Relaxed point defects in Al32AsP31 (Pm)

Each is one defect in a periodic cell, named by the atoms that it adds and removes. Nearby atoms may have rearranged, and its site needn't be the most stable one. Unless it was free, the lattice is the bulk crystal's, which may come from another functional.

One Al vacancy (Al127As4P124, net moment 1 μB), relaxed in r2SCAN:
255
Lattice="6.3698 -7.7471 0.0001 6.3698 7.7471 0.0001 -3.1266 0 53.7541" pbc="T T T"
As 2.54 0 0.891
As 9.152 -3.858 1.118
As 9.152 3.858 1.118
Al 6.676 0 1.22
As 9.112 0 1.216
Al 6.668 -3.874 1.251
Al 6.668 3.874 1.251
P 6.029 -5.992 2.034
P 6.029 5.992 2.034
Al 3.571 -1.855 2.202
Al 3.571 1.855 2.202
P 5.931 -1.919 2.343
Al 10.093 -1.941 2.3
P 5.931 1.919 2.343
Al 10.093 1.941 2.3
Al 6.738 -5.874 4.328
Al 6.738 5.874 4.328
P 2.756 -1.923 4.43
P 2.756 1.923 4.43
Al 6.762 -1.939 4.537
P 9.153 -1.945 4.48
Al 6.762 1.939 4.537
P 9.153 1.945 4.48
P 5.977 -3.931 5.545
P 5.977 3.931 5.545
Al 3.592 -3.855 5.569
Al 3.571 0 5.573
P 5.962 0 5.643
Al 9.962 0 5.593
P 12.338 0 5.568
Al 3.592 3.855 5.569
P 2.801 -3.864 7.811
Al 6.781 -3.901 7.796
Al 0.411 0 7.809
P 2.797 0 7.819
P 9.167 0 7.832
P 2.801 3.864 7.811
Al 6.781 3.901 7.796
Al 6.78 0 7.861
P 5.991 -5.817 8.948
P 5.995 -1.96 8.943
Al 3.607 -1.936 8.94
Al 9.974 -1.943 8.938
Al 3.607 1.936 8.94
Al 9.974 1.943 8.938
P 5.995 1.96 8.943
P 5.991 5.817 8.948
Al 6.806 -5.813 11.185
P 2.824 -1.936 11.185
Al 6.805 -1.947 11.182
P 9.193 -1.94 11.183
P 2.824 1.936 11.185
Al 6.805 1.947 11.182
P 9.193 1.94 11.183
Al 6.806 5.813 11.185
Al 3.629 -3.873 12.307
P 6.016 -3.878 12.317
P -0.354 0 12.314
Al 3.63 0 12.305
P 6.018 0 12.302
Al 9.998 0 12.302
Al 3.629 3.873 12.307
P 6.016 3.878 12.317
Al 6.829 0 14.544
P 9.217 0 14.548
P 2.847 -3.873 14.552
Al 6.83 -3.875 14.554
Al 0.46 0 14.552
P 2.848 0 14.55
P 2.847 3.873 14.552
Al 6.83 3.875 14.554
P 6.04 -5.811 15.681
Al 3.653 -1.936 15.672
P 6.04 -1.935 15.677
Al 10.022 -1.936 15.671
Al 3.653 1.936 15.672
P 6.04 1.935 15.677
Al 10.022 1.936 15.671
P 6.04 5.811 15.681
Al 6.853 -5.811 17.919
P 2.871 -1.937 17.917
Al 6.853 -1.936 17.917
P 9.241 -1.936 17.916
P 2.871 1.937 17.917
Al 6.853 1.936 17.917
P 9.241 1.936 17.916
Al 6.853 5.811 17.919
Al 3.677 -3.874 19.037
P 6.064 -3.873 19.046
P -0.306 0 19.048
Al 3.677 0 19.038
P 6.064 0 19.047
Al 10.046 0 19.038
Al 3.677 3.874 19.037
P 6.064 3.873 19.046
P 2.894 -3.874 21.282
Al 6.876 -3.873 21.286
Al 0.506 0 21.287
P 2.894 0 21.283
Al 6.876 0 21.286
P 9.264 0 21.282
P 2.894 3.874 21.282
Al 6.876 3.873 21.286
Al 3.701 -5.81 22.401
P 6.088 -5.81 22.416
Al 3.701 -1.937 22.401
P 6.088 -1.937 22.416
Al 3.701 1.937 22.401
P 6.088 1.937 22.416
Al 3.701 5.81 22.401
P 6.088 5.81 22.416
P 2.906 -1.937 24.643
P 9.275 -1.937 24.644
P 2.906 1.937 24.643
P 9.275 1.937 24.644
Al 0.532 -1.937 24.657
Al 6.902 -1.937 24.657
Al 0.532 1.937 24.657
Al 6.902 1.937 24.657
Al 3.736 -3.874 25.721
Al 3.736 0 25.721
Al 10.106 0 25.722
Al 3.736 3.874 25.721
P 6.122 -3.873 25.754
P -0.248 0 25.754
P 6.122 0 25.754
P 6.122 3.873 25.754
P 3.506 -3.873 28.098
Al 5.892 -3.874 28.13
Al -0.478 0 28.13
P 3.506 0 28.098
Al 5.892 0 28.131
P 9.876 0 28.098
P 3.506 3.873 28.098
Al 5.892 3.874 28.13
P 0.353 -1.937 29.208
Al 2.726 -1.937 29.195
P 6.722 -1.937 29.208
Al 9.096 -1.937 29.195
P 0.353 1.937 29.208
Al 2.726 1.937 29.195
P 6.722 1.937 29.208
Al 9.096 1.937 29.195
P 3.54 -5.81 31.436
P 3.54 -1.937 31.436
P 3.54 1.937 31.436
P 3.54 5.81 31.436
Al 5.927 -5.81 31.451
Al 5.927 -1.937 31.451
Al 5.927 1.937 31.451
Al 5.927 5.81 31.451
Al 2.752 -3.873 32.566
P 6.734 -3.874 32.57
P 0.364 0 32.569
Al 2.752 0 32.566
P 6.734 0 32.569
Al 9.122 0 32.565
Al 2.752 3.873 32.566
P 6.734 3.874 32.57
P 3.564 -3.873 34.806
Al 5.951 -3.874 34.815
Al -0.418 0 34.814
P 3.564 0 34.805
Al 5.951 0 34.814
P 9.934 0 34.804
P 3.564 3.873 34.806
Al 5.951 3.874 34.815
Al 2.775 -5.811 35.933
P 0.387 -1.936 35.936
Al 2.775 -1.936 35.935
P 6.757 -1.937 35.935
P 0.387 1.936 35.936
Al 2.775 1.936 35.935
P 6.757 1.937 35.935
Al 2.775 5.811 35.933
P 3.588 -5.811 38.171
Al -0.394 -1.936 38.181
P 3.588 -1.935 38.174
Al 5.975 -1.936 38.18
Al -0.394 1.936 38.181
P 3.588 1.935 38.174
Al 5.975 1.936 38.18
P 3.588 5.811 38.171
Al 2.798 -3.875 39.298
P 6.781 -3.873 39.3
P 0.411 0 39.304
Al 2.799 0 39.308
P 6.78 0 39.301
Al 9.168 0 39.3
Al 2.798 3.875 39.298
P 6.781 3.873 39.3
P 3.612 -3.877 41.535
Al 5.999 -3.873 41.545
P 3.61 0 41.55
Al 5.997 0 41.547
P 9.982 0 41.537
P 3.612 3.877 41.535
Al 5.999 3.873 41.545
Al -0.37 0 41.551
Al 2.821 -5.812 42.666
P 0.435 -1.94 42.669
Al 2.823 -1.946 42.67
P 6.804 -1.936 42.667
P 0.435 1.94 42.669
Al 2.823 1.946 42.67
P 6.804 1.936 42.667
Al 2.821 5.812 42.666
P 3.637 -5.816 44.903
P 3.633 -1.959 44.91
Al -0.346 -1.943 44.915
Al 6.021 -1.936 44.912
Al -0.346 1.943 44.915
Al 6.021 1.936 44.912
P 3.633 1.959 44.91
P 3.637 5.816 44.903
P 6.827 -3.863 46.042
P 0.46 0 46.021
Al 2.846 0 45.994
P 6.83 0 46.033
Al 9.217 0 46.038
P 6.827 3.863 46.042
Al 2.846 -3.9 46.055
Al 2.846 3.9 46.055
P 3.664 0 48.214
P 3.652 -3.93 48.305
Al 6.038 -3.857 48.285
P -2.708 0 48.277
Al -0.329 0 48.262
Al 6.052 0 48.279
P 3.652 3.93 48.305
Al 6.038 3.857 48.285
Al 2.871 -1.94 49.325
Al 2.871 1.94 49.325
P 0.477 -1.946 49.374
P 6.864 -1.921 49.425
P 0.477 1.946 49.374
P 6.864 1.921 49.425
Al 2.882 -5.874 49.506
Al 2.882 5.874 49.506
P 3.695 -1.922 51.526
P 3.695 1.922 51.526
Al -0.428 -1.939 51.57
Al -0.428 1.939 51.57
Al 6.074 -1.87 51.665
Al 6.074 1.87 51.665
P 3.606 -5.961 51.8
P 3.606 5.961 51.8
Al 2.854 -3.864 52.581
P 0.478 0 52.578
Al 2.839 0 52.582
Al 2.854 3.864 52.581
P 0.448 -3.861 52.669
P 0.448 3.861 52.669
P 7.021 0 52.895
Al 9.537 0 53.661
